Relaxed crystal structures

U2SiO8·2H2O (Fddd), relaxed in r2SCAN+rVV10:
{"group": "Fddd", "origin": 2, "cell": {"a": 8.03, "b": 11.361, "c": 18.69}, "sites": [["U", "16g", 0.125, 0.125, 0.2943], ["H", "32h", 0.0358, 0.0929, 0.4511], ["Si", "8a", 0.125, 0.125, 0.125], ["O", "16g", 0.125, 0.125, 0.4218], ["O", "32h", 0.0221, 0.0443, 0.0681], ["O", "32h", 0.0644, 0.2909, 0.5448]]}

Ca5Si6O17·5H2O (Cm), relaxed in r2SCAN+rVV10:
{"group": "Cm", "cell": {"a": 6.708, "b": 22.318, "c": 7.335, "beta": 122.8}, "sites": [["Ca", "4b", 0.265, 0.2091, 0.433], ["Ca", "4b", 0.2485, 0.2031, 0.9213], ["Ca", "2a", 0.3915, 0, 1.038], ["Si", "4b", 0.7493, 0.1567, 0.3845], ["Si", "4b", 0.9275, 0.0726, 0.754], ["Si", "4b", 0.7615, 0.158, 0.9686], ["O", "4b", 0.7619, 0.0934, 0.5031], ["O", "4b", 0.7588, 0.131, 0.1774], ["O", "4b", 0.9783, 0.1982, 0.5358], ["O", "4b", 0.5138, 0.1946, 0.303], ["O", "2a", 0.9249, 0, 0.7654], ["O", "4b", 0.1977, 0.0933, 0.8765], ["O", "4b", 0.7846, 0.0935, 0.8682], ["O", "4b", 0.5235, 0.1946, 0.8104], ["O", "4b", 0.99, 0.199, 0.0484], ["O", "4b", 0.2329, 0.0999, 0.4756], ["O", "2a", 0.3115, 0, 0.3025], ["O", "2a", 0.4603, 0, 0.7557], ["O", "2a", 0.8121, 0, 0.2038], ["H", "4b", 0.2476, 0.0966, 0.6155], ["H", "4b", 0.0621, 0.0978, 0.3711], ["H", "4b", 0.3085, 0.0348, 0.3824], ["H", "4b", 0.5593, 0.0345, 0.7745], ["H", "4b", 0.8459, 0.0342, 0.1434]]}

Ca2CrSiO7·3H2O (R3), relaxed in r2SCAN+rVV10:
{"group": "R3", "cell": {"a": 5.812, "c": 21.235}, "sites": [["Ca", "3a", 0, 0, 0.36], ["Ca", "3a", 0, 0, 0.6141], ["Si", "3a", 0, 0, 0.0144], ["Cr", "3a", 0, 0, 0.1794], ["O", "3a", 0, 0, 0.0993], ["O", "9b", 0.28, 0.025, -0.0041], ["O", "9b", 0.1854, 0.3001, 0.2065], ["O", "9b", 0.5241, 0.0178, 0.1039], ["H", "9b", 0.7085, 0.1535, 0.0952], ["H", "9b", 0.5357, 0.9656, 0.1469]]}

Ca5Si6O17·6H2O (Cm), relaxed in r2SCAN+rVV10:
{"group": "Cm", "cell": {"a": 6.667, "b": 22.153, "c": 7.441, "beta": 122.34}, "sites": [["Ca", "4b", 0.262, 0.2057, 0.433], ["Ca", "4b", 0.2477, 0.2056, 0.9166], ["Ca", "2a", 0.4229, 0, 0.0496], ["Si", "4b", 0.7512, 0.1533, 0.3739], ["Si", "4b", 0.9449, 0.0731, 0.7528], ["Si", "4b", 0.7659, 0.1583, 0.9664], ["O", "4b", 0.7899, 0.0891, 0.5011], ["O", "4b", 0.7598, 0.1296, 0.1674], ["O", "4b", 0.9599, 0.2011, 0.5177], ["O", "4b", 0.4945, 0.1816, 0.2914], ["O", "2a", 0.9555, 0, 0.7811], ["O", "4b", 0.2101, 0.0978, 0.8639], ["O", "4b", 0.793, 0.0967, 0.8545], ["O", "4b", 0.5288, 0.196, 0.8102], ["O", "4b", 0.9929, 0.2016, 0.0526], ["O", "4b", 0.2491, 0.1022, 0.5291], ["O", "4b", 0.301, 0.0606, 0.2323], ["O", "2a", 0.4683, 0, 0.7529], ["O", "2a", 0.8558, 0, 0.1931], ["H", "4b", 0.2578, 0.1027, 0.6673], ["H", "4b", 0.1097, 0.0778, 0.4405], ["H", "4b", 0.3578, 0.0589, 0.3825], ["H", "4b", 0.3306, 0.1026, 0.2128], ["H", "4b", 0.5648, 0.0352, 0.7696], ["H", "4b", 0.8988, 0.0344, 0.1398]]}

Ca4TiSi4O14·5H2O (P1), relaxed in r2SCAN+rVV10:
{"group": "P1", "cell": {"a": 5.564, "b": 7.318, "c": 9.53, "alpha": 78.19, "beta": 82.99, "gamma": 89.01}, "sites": [["Ti", "1a", -0.0084, 0.001, 0.0027], ["Ca", "1a", 0.265, 0.916, 0.4099], ["Ca", "1a", 0.7409, 0.112, 0.5854], ["Ca", "1a", 0.2806, 0.4205, 0.3918], ["Ca", "1a", 0.7244, 0.6109, 0.61], ["Si", "1a", 0.8114, 0.2412, 0.2617], ["Si", "1a", 0.2024, 0.7821, 0.7345], ["Si", "1a", 0.7866, 0.6641, 0.2847], ["Si", "1a", 0.2131, 0.3536, 0.7185], ["O", "1a", 0.8796, 0.1924, 0.0996], ["O", "1a", 0.1333, 0.8284, 0.8962], ["O", "1a", 0.8139, 0.8246, 0.1357], ["O", "1a", 0.204, 0.188, 0.8638], ["O", "1a", 0.7854, 0.4699, 0.2234], ["O", "1a", 0.2127, 0.5515, 0.7767], ["O", "1a", 0.0243, 0.1815, 0.3621], ["O", "1a", 0.9933, 0.8494, 0.6322], ["O", "1a", 0.0022, 0.67, 0.3814], ["O", "1a", 0.9886, 0.3485, 0.6286], ["O", "1a", 0.5591, 0.1583, 0.3524], ["O", "1a", 0.4559, 0.8632, 0.6458], ["O", "1a", 0.5338, 0.6799, 0.383], ["O", "1a", 0.4652, 0.3471, 0.6159], ["O", "1a", 0.2742, 0.9548, 0.1373], ["O", "1a", 0.7027, 0.012, 0.8638], ["O", "1a", 0.3157, 0.5809, 0.1209], ["O", "1a", 0.6914, 0.634, 0.8856], ["O", "1a", 0.444, 0.2773, 0.0459], ["H", "1a", 0.3699, 0.0771, 0.1153], ["H", "1a", 0.3808, 0.8497, 0.1274], ["H", "1a", 0.6877, 0.8778, 0.8576], ["H", "1a", 0.5364, 0.0578, 0.8767], ["H", "1a", 0.1915, 0.6327, 0.0607], ["H", "1a", 0.3534, 0.457, 0.0952], ["H", "1a", 0.5618, 0.6136, 0.9664], ["H", "1a", 0.8385, 0.6097, 0.9312], ["H", "1a", 0.6219, 0.273, 0.0288], ["H", "1a", 0.3623, 0.2709, 0.9583]]}

Ca4HfSi4O14·5H2O (P1), relaxed in r2SCAN+rVV10:
{"group": "P1", "cell": {"a": 5.542, "b": 7.386, "c": 9.676, "alpha": 77.68, "beta": 83.74, "gamma": 88.81}, "sites": [["Hf", "1a", 0.9869, 0.0059, -0.0036], ["Ca", "1a", 0.2637, 0.9139, 0.4117], ["Ca", "1a", 0.7418, 0.1079, 0.5825], ["Ca", "1a", 0.2933, 0.4229, 0.3824], ["Ca", "1a", 0.7193, 0.6073, 0.6098], ["Si", "1a", 0.811, 0.241, 0.2664], ["Si", "1a", 0.207, 0.7759, 0.7305], ["Si", "1a", 0.7832, 0.6628, 0.2897], ["Si", "1a", 0.2207, 0.3508, 0.7118], ["O", "1a", 0.8805, 0.2042, 0.1042], ["O", "1a", 0.1358, 0.815, 0.8907], ["O", "1a", 0.8029, 0.817, 0.1406], ["O", "1a", 0.2363, 0.1875, 0.8568], ["O", "1a", 0.7632, 0.4654, 0.2384], ["O", "1a", 0.2382, 0.5479, 0.7648], ["O", "1a", 0.0282, 0.1838, 0.3652], ["O", "1a", 0.9914, 0.841, 0.6312], ["O", "1a", 0.0049, 0.6641, 0.3835], ["O", "1a", 0.9741, 0.3406, 0.6419], ["O", "1a", 0.5634, 0.1471, 0.3521], ["O", "1a", 0.4556, 0.8655, 0.6439], ["O", "1a", 0.534, 0.6832, 0.3878], ["O", "1a", 0.46, 0.3413, 0.6029], ["O", "1a", 0.2845, 0.9565, 0.1374], ["O", "1a", 0.6812, 0.0144, 0.862], ["O", "1a", 0.3073, 0.5814, 0.1221], ["O", "1a", 0.6882, 0.6408, 0.8885], ["O", "1a", 0.4429, 0.2819, 0.0504], ["H", "1a", 0.3723, 0.0809, 0.119], ["H", "1a", 0.4035, 0.8578, 0.1322], ["H", "1a", 0.6572, 0.8823, 0.8551], ["H", "1a", 0.5173, 0.0742, 0.8616], ["H", "1a", 0.197, 0.6408, 0.0542], ["H", "1a", 0.3451, 0.46, 0.0955], ["H", "1a", 0.5718, 0.6128, 0.9736], ["H", "1a", 0.8452, 0.6392, 0.9249], ["H", "1a", 0.6225, 0.2797, 0.0418], ["H", "1a", 0.3777, 0.2795, 0.9587]]}

Ca4ZrSi4O14·5H2O (P1), relaxed in r2SCAN+rVV10:
{"group": "P1", "cell": {"a": 5.441, "b": 7.365, "c": 9.752, "alpha": 78.77, "beta": 83.46, "gamma": 89.48}, "sites": [["Zr", "1a", 0.0332, 0.9954, 0.0195], ["Ca", "1a", 0.2566, 0.9088, 0.3846], ["Ca", "1a", 0.7686, 0.1033, 0.5974], ["Ca", "1a", 0.2916, 0.3993, 0.4187], ["Ca", "1a", 0.7479, 0.5988, 0.6267], ["Si", "1a", 0.7771, 0.2292, 0.2812], ["Si", "1a", 0.2243, 0.7816, 0.7407], ["Si", "1a", 0.7736, 0.6511, 0.3024], ["Si", "1a", 0.2393, 0.3498, 0.7271], ["O", "1a", 0.8089, 0.1814, 0.1222], ["O", "1a", 0.0677, 0.8198, 0.885], ["O", "1a", 0.7928, 0.8078, 0.1583], ["O", "1a", 0.2154, 0.1949, 0.8709], ["O", "1a", 0.7226, 0.4555, 0.2479], ["O", "1a", 0.2402, 0.5516, 0.7767], ["O", "1a", 0.0137, 0.1859, 0.367], ["O", "1a", 1.0574, 0.8465, 0.6129], ["O", "1a", 0.0178, 0.6418, 0.3803], ["O", "1a", 1.0178, 0.3434, 0.6323], ["O", "1a", 0.5431, 0.1355, 0.3867], ["O", "1a", 0.5068, 0.8559, 0.7096], ["O", "1a", 0.5382, 0.6757, 0.4135], ["O", "1a", 0.4967, 0.3364, 0.6304], ["O", "1a", 0.3137, 0.121, 0.137], ["O", "1a", 0.3261, 0.8018, 0.1094], ["O", "1a", 0.2068, 0.4753, 0.0723], ["O", "1a", 0.6919, 0.0448, 0.8841], ["O", "1a", 0.7159, 0.5227, 0.8977], ["H", "1a", 0.2718, 0.2539, 0.1263], ["H", "1a", 0.4972, 0.1224, 0.1178], ["H", "1a", 0.2996, 0.6739, 0.0954], ["H", "1a", 0.5076, 0.8168, 0.1142], ["H", "1a", 0.0286, 0.4826, 0.0948], ["H", "1a", 0.2365, 0.4947, 0.9685], ["H", "1a", 0.6271, 0.9422, 0.8438], ["H", "1a", 0.5489, 0.1265, 0.8887], ["H", "1a", 0.7531, 0.4128, 0.965], ["H", "1a", 0.8171, 0.6225, 0.9157]]}

Ca4HfSi4O14·5H2O (P1), relaxed in r2SCAN+rVV10:
{"group": "P1", "cell": {"a": 5.43, "b": 7.357, "c": 9.734, "alpha": 78.72, "beta": 83.59, "gamma": 89.49}, "sites": [["Hf", "1a", 0.0318, 0.9955, 0.0194], ["Ca", "1a", 0.256, 0.9087, 0.3849], ["Ca", "1a", 0.7686, 0.1031, 0.5971], ["Ca", "1a", 0.2916, 0.3994, 0.4186], ["Ca", "1a", 0.7471, 0.5985, 0.6272], ["Si", "1a", 0.7771, 0.2293, 0.2801], ["Si", "1a", 0.2237, 0.7816, 0.7418], ["Si", "1a", 0.7738, 0.6517, 0.3012], ["Si", "1a", 0.239, 0.3489, 0.7278], ["O", "1a", 0.8095, 0.181, 0.121], ["O", "1a", 0.0652, 0.8195, 0.8854], ["O", "1a", 0.7916, 0.809, 0.157], ["O", "1a", 0.2153, 0.1935, 0.8715], ["O", "1a", 0.7226, 0.456, 0.2463], ["O", "1a", 0.2408, 0.5511, 0.7774], ["O", "1a", 0.0137, 0.1861, 0.3666], ["O", "1a", 0.0574, 0.8461, 0.6128], ["O", "1a", 0.019, 0.6422, 0.3788], ["O", "1a", 0.0172, 0.3435, 0.6324], ["O", "1a", 0.5428, 0.1358, 0.3856], ["O", "1a", 0.5067, 0.8564, 0.7111], ["O", "1a", 0.5387, 0.6757, 0.4129], ["O", "1a", 0.4965, 0.3358, 0.6308], ["O", "1a", 0.3096, 0.1201, 0.1368], ["O", "1a", 0.3237, 0.8038, 0.1065], ["O", "1a", 0.2073, 0.4753, 0.0724], ["O", "1a", 0.6949, 0.0451, 0.8855], ["O", "1a", 0.7164, 0.522, 0.8979], ["H", "1a", 0.2689, 0.2535, 0.1264], ["H", "1a", 0.4931, 0.1206, 0.1173], ["H", "1a", 0.2978, 0.6753, 0.0931], ["H", "1a", 0.5052, 0.8188, 0.1128], ["H", "1a", 0.0287, 0.4832, 0.0946], ["H", "1a", 0.2369, 0.4941, 0.9683], ["H", "1a", 0.6299, 0.9427, 0.8447], ["H", "1a", 0.552, 0.1272, 0.89], ["H", "1a", 0.7538, 0.4121, 0.9655], ["H", "1a", 0.8174, 0.6224, 0.9158]]}

Ca4TiSi4O14·5H2O (P1), relaxed in r2SCAN+rVV10:
{"group": "P1", "cell": {"a": 5.469, "b": 7.281, "c": 9.575, "alpha": 78.95, "beta": 82.52, "gamma": 89.69}, "sites": [["Ti", "1a", 0.0393, 0.9953, 0.0197], ["Ca", "1a", 0.256, 0.909, 0.3785], ["Ca", "1a", 0.765, 0.1031, 0.5975], ["Ca", "1a", 0.2917, 0.3986, 0.4164], ["Ca", "1a", 0.7464, 0.598, 0.6272], ["Si", "1a", 0.7834, 0.2285, 0.2737], ["Si", "1a", 0.2198, 0.7824, 0.7453], ["Si", "1a", 0.7817, 0.6538, 0.2985], ["Si", "1a", 0.2291, 0.3466, 0.7323], ["O", "1a", 0.8256, 0.1799, 0.1116], ["O", "1a", 0.0706, 0.8277, 0.8947], ["O", "1a", 0.8245, 0.8191, 0.156], ["O", "1a", 0.198, 0.1849, 0.8766], ["O", "1a", 0.738, 0.4595, 0.2363], ["O", "1a", 0.227, 0.5492, 0.7865], ["O", "1a", 0.0112, 0.1848, 0.3654], ["O", "1a", 0.054, 0.847, 0.6173], ["O", "1a", 0.0149, 0.6385, 0.3847], ["O", "1a", 0.0137, 0.342, 0.6345], ["O", "1a", 0.5435, 0.1386, 0.3804], ["O", "1a", 0.5037, 0.8516, 0.7098], ["O", "1a", 0.5387, 0.6757, 0.4083], ["O", "1a", 0.4895, 0.3351, 0.6349], ["O", "1a", 0.3095, 0.1231, 0.1338], ["O", "1a", 0.328, 0.8081, 0.1116], ["O", "1a", 0.2119, 0.4794, 0.0766], ["O", "1a", 0.6954, 0.0424, 0.8829], ["O", "1a", 0.7103, 0.5132, 0.9017], ["H", "1a", 0.2703, 0.258, 0.1214], ["H", "1a", 0.4897, 0.1216, 0.1078], ["H", "1a", 0.3007, 0.6785, 0.0968], ["H", "1a", 0.5071, 0.8318, 0.0969], ["H", "1a", 0.0337, 0.4862, 0.1016], ["H", "1a", 0.2397, 0.4986, 0.9703], ["H", "1a", 0.6249, 0.9382, 0.8457], ["H", "1a", 0.5572, 0.127, 0.8887], ["H", "1a", 0.7589, 0.4011, 0.9653], ["H", "1a", 0.7987, 0.6156, 0.9264]]}

Ca4GeSi4O14·5H2O (P1), relaxed in r2SCAN+rVV10:
{"group": "P1", "cell": {"a": 5.599, "b": 7.214, "c": 9.381, "alpha": 78.15, "beta": 82.26, "gamma": 89.1}, "sites": [["Ge", "1a", 0.002, 0.0031, 0.0045], ["Ca", "1a", 0.2669, 0.9171, 0.4116], ["Ca", "1a", 0.7368, 0.112, 0.5855], ["Ca", "1a", 0.2782, 0.4237, 0.3906], ["Ca", "1a", 0.7215, 0.612, 0.6107], ["Si", "1a", 0.8177, 0.2451, 0.2551], ["Si", "1a", 0.1963, 0.7808, 0.7434], ["Si", "1a", 0.7887, 0.6738, 0.2785], ["Si", "1a", 0.2033, 0.3502, 0.7221], ["O", "1a", 0.8867, 0.2017, 0.0866], ["O", "1a", 0.1292, 0.8186, 0.9117], ["O", "1a", 0.7951, 0.8427, 0.1329], ["O", "1a", 0.1989, 0.1735, 0.8645], ["O", "1a", 0.7978, 0.4773, 0.2134], ["O", "1a", 0.2015, 0.5459, 0.7875], ["O", "1a", 0.0257, 0.1819, 0.3576], ["O", "1a", 0.9933, 0.8503, 0.6378], ["O", "1a", 0.0011, 0.6775, 0.3778], ["O", "1a", 0.9839, 0.3494, 0.629], ["O", "1a", 0.5632, 0.1636, 0.3476], ["O", "1a", 0.4511, 0.8609, 0.652], ["O", "1a", 0.5356, 0.6791, 0.3828], ["O", "1a", 0.4582, 0.3461, 0.6198], ["O", "1a", 0.2647, 0.9567, 0.1356], ["O", "1a", 0.7237, 0.0127, 0.8625], ["O", "1a", 0.3185, 0.574, 0.1212], ["O", "1a", 0.6927, 0.6319, 0.8887], ["O", "1a", 0.458, 0.2692, 0.0409], ["H", "1a", 0.3673, 0.0803, 0.1106], ["H", "1a", 0.3666, 0.8479, 0.1238], ["H", "1a", 0.7109, 0.8738, 0.8619], ["H", "1a", 0.5591, 0.0506, 0.8902], ["H", "1a", 0.1985, 0.6274, 0.0577], ["H", "1a", 0.3587, 0.4492, 0.0952], ["H", "1a", 0.5605, 0.6158, 0.9702], ["H", "1a", 0.8338, 0.5957, 0.9374], ["H", "1a", 0.6384, 0.2625, 0.0287], ["H", "1a", 0.3833, 0.2713, 0.9508]]}

Ca4HfSi4O14·5H2O (P1), relaxed in r2SCANh:
{"group": "P1", "cell": {"a": 5.449, "b": 7.367, "c": 9.78, "alpha": 78.7, "beta": 83.47, "gamma": 89.46}, "sites": [["Hf", "1a", 0.0333, 0.9953, 0.0199], ["Ca", "1a", 0.2576, 0.909, 0.3881], ["Ca", "1a", 0.7662, 0.1042, 0.598], ["Ca", "1a", 0.2899, 0.3999, 0.4202], ["Ca", "1a", 0.7457, 0.5999, 0.6257], ["Si", "1a", 0.7797, 0.2287, 0.2812], ["Si", "1a", 0.2221, 0.7819, 0.7413], ["Si", "1a", 0.7769, 0.6515, 0.2996], ["Si", "1a", 0.2363, 0.3503, 0.7289], ["O", "1a", 0.8127, 0.1772, 0.1244], ["O", "1a", 0.0683, 0.8228, 0.8842], ["O", "1a", 0.7955, 0.8067, 0.1555], ["O", "1a", 0.2113, 0.1957, 0.8722], ["O", "1a", 0.7322, 0.4551, 0.246], ["O", "1a", 0.2381, 0.5522, 0.7774], ["O", "1a", 0.0131, 0.1843, 0.3686], ["O", "1a", 0.0545, 0.8452, 0.6142], ["O", "1a", 0.0188, 0.6445, 0.3784], ["O", "1a", 0.0166, 0.3446, 0.6336], ["O", "1a", 0.5435, 0.1389, 0.3854], ["O", "1a", 0.5031, 0.8568, 0.7072], ["O", "1a", 0.5404, 0.6747, 0.4094], ["O", "1a", 0.4929, 0.3368, 0.6326], ["O", "1a", 0.3112, 0.1193, 0.1368], ["O", "1a", 0.326, 0.8038, 0.1039], ["O", "1a", 0.2073, 0.4749, 0.0723], ["O", "1a", 0.6934, 0.0449, 0.8861], ["O", "1a", 0.7174, 0.5272, 0.8963], ["H", "1a", 0.2709, 0.2517, 0.1266], ["H", "1a", 0.4932, 0.1189, 0.1193], ["H", "1a", 0.2996, 0.6761, 0.0911], ["H", "1a", 0.5049, 0.8178, 0.1118], ["H", "1a", 0.0306, 0.482, 0.097], ["H", "1a", 0.2334, 0.4933, 0.9693], ["H", "1a", 0.6308, 0.9421, 0.8472], ["H", "1a", 0.5512, 0.126, 0.8902], ["H", "1a", 0.7534, 0.4173, 0.9627], ["H", "1a", 0.8199, 0.6255, 0.9142]]}

Ca4HfSi4O14·5H2O (P1), relaxed in r2SCAN+rVV10:
{"group": "P1", "cell": {"a": 5.511, "b": 7.313, "c": 9.911, "alpha": 79.97, "beta": 80.05, "gamma": 91.3}, "sites": [["Hf", "1a", 0.0068, 0.0106, 0.0233], ["Ca", "1a", 0.1549, 0.8972, 0.4188], ["Ca", "1a", 0.5933, 0.0989, 0.5943], ["Ca", "1a", 0.1564, 0.3944, 0.4114], ["Ca", "1a", 0.5952, 0.6009, 0.6037], ["Si", "1a", 0.6949, 0.2193, 0.2745], ["Si", "1a", 0.0666, 0.7766, 0.736], ["Si", "1a", 0.697, 0.653, 0.2894], ["Si", "1a", 0.0476, 0.3476, 0.7181], ["O", "1a", 0.7388, 0.1646, 0.12], ["O", "1a", 0.0464, 0.8272, 0.8913], ["O", "1a", 0.7543, 0.8092, 0.1479], ["O", "1a", 0.96, 0.1885, 0.8547], ["O", "1a", 0.7069, 0.4508, 0.2338], ["O", "1a", 0.0419, 0.5455, 0.7768], ["O", "1a", 0.906, 0.153, 0.364], ["O", "1a", 0.8536, 0.8469, 0.6481], ["O", "1a", 0.9037, 0.657, 0.3856], ["O", "1a", 0.8511, 0.346, 0.6149], ["O", "1a", 0.4299, 0.1552, 0.3706], ["O", "1a", 0.325, 0.8398, 0.6316], ["O", "1a", 0.4291, 0.6579, 0.383], ["O", "1a", 0.3174, 0.3341, 0.6281], ["O", "1a", 0.2871, 0.2164, 0.0488], ["O", "1a", 0.2669, 0.8633, 0.1472], ["O", "1a", 0.1435, 0.5337, 0.089], ["O", "1a", 0.5127, 0.0169, 0.8543], ["O", "1a", 0.5414, 0.5375, 0.8578], ["H", "1a", 0.2344, 0.3406, 0.071], ["H", "1a", 0.4516, 0.1914, 0.0753], ["H", "1a", 0.2273, 0.7289, 0.1552], ["H", "1a", 0.4513, 0.8731, 0.1324], ["H", "1a", 0.9648, 0.5035, 0.1266], ["H", "1a", 0.1439, 0.6151, 0.9983], ["H", "1a", 0.6695, 0.0837, 0.8557], ["H", "1a", 0.554, 0.8898, 0.8486], ["H", "1a", 0.7087, 0.5212, 0.8755], ["H", "1a", 0.4533, 0.4189, 0.8969]]}

Ca4HfSi4O14·5H2O (P1), relaxed in r2SCAN+rVV10:
{"group": "P1", "cell": {"a": 6.603, "b": 7.372, "c": 9.881, "alpha": 78.02, "beta": 91.03, "gamma": 123.24}, "sites": [["Hf", "1a", 0.047, 0.0175, 0.0209], ["Ca", "1a", 0.2675, 0.0376, 0.402], ["Ca", "1a", 0.7397, 0.9681, 0.6038], ["Ca", "1a", 0.2741, 0.5347, 0.4219], ["Ca", "1a", 0.7263, 0.4656, 0.5914], ["Si", "1a", 0.7907, 0.1067, 0.2899], ["Si", "1a", 0.2036, 0.8885, 0.7188], ["Si", "1a", 0.789, 0.5423, 0.2758], ["Si", "1a", 0.205, 0.4603, 0.731], ["O", "1a", 0.8338, 0.055, 0.1457], ["O", "1a", 0.1691, 0.9542, 0.8585], ["O", "1a", 0.8162, 0.685, 0.1192], ["O", "1a", 0.1664, 0.3025, 0.8804], ["O", "1a", 0.7769, 0.3289, 0.2318], ["O", "1a", 0.2029, 0.6612, 0.7815], ["O", "1a", 0.0103, 0.1719, 0.3854], ["O", "1a", 0.9899, 0.8317, 0.6197], ["O", "1a", 0.012, 0.6619, 0.3661], ["O", "1a", 0.9943, 0.3454, 0.632], ["O", "1a", 0.5394, 0.9177, 0.3874], ["O", "1a", 0.4598, 0.0748, 0.6233], ["O", "1a", 0.5407, 0.4381, 0.3749], ["O", "1a", 0.4627, 0.5721, 0.639], ["O", "1a", 0.3216, 0.2842, 0.1291], ["O", "1a", 0.3261, 0.9561, 0.1125], ["O", "1a", 0.1991, 0.5776, 0.0604], ["O", "1a", 0.7192, 0.9372, 0.8874], ["O", "1a", 0.649, 0.3043, 0.8516], ["H", "1a", 0.2798, 0.3973, 0.11], ["H", "1a", 0.4982, 0.3734, 0.1072], ["H", "1a", 0.2852, 0.8111, 0.0957], ["H", "1a", 0.5026, 0.0562, 0.0935], ["H", "1a", 0.0299, 0.4832, 0.1077], ["H", "1a", 0.1812, 0.5912, 0.9592], ["H", "1a", 0.7153, 0.0709, 0.876], ["H", "1a", 0.5659, 0.8144, 0.9407], ["H", "1a", 0.4705, 0.2052, 0.8528], ["H", "1a", 0.6817, 0.4228, 0.8943]]}
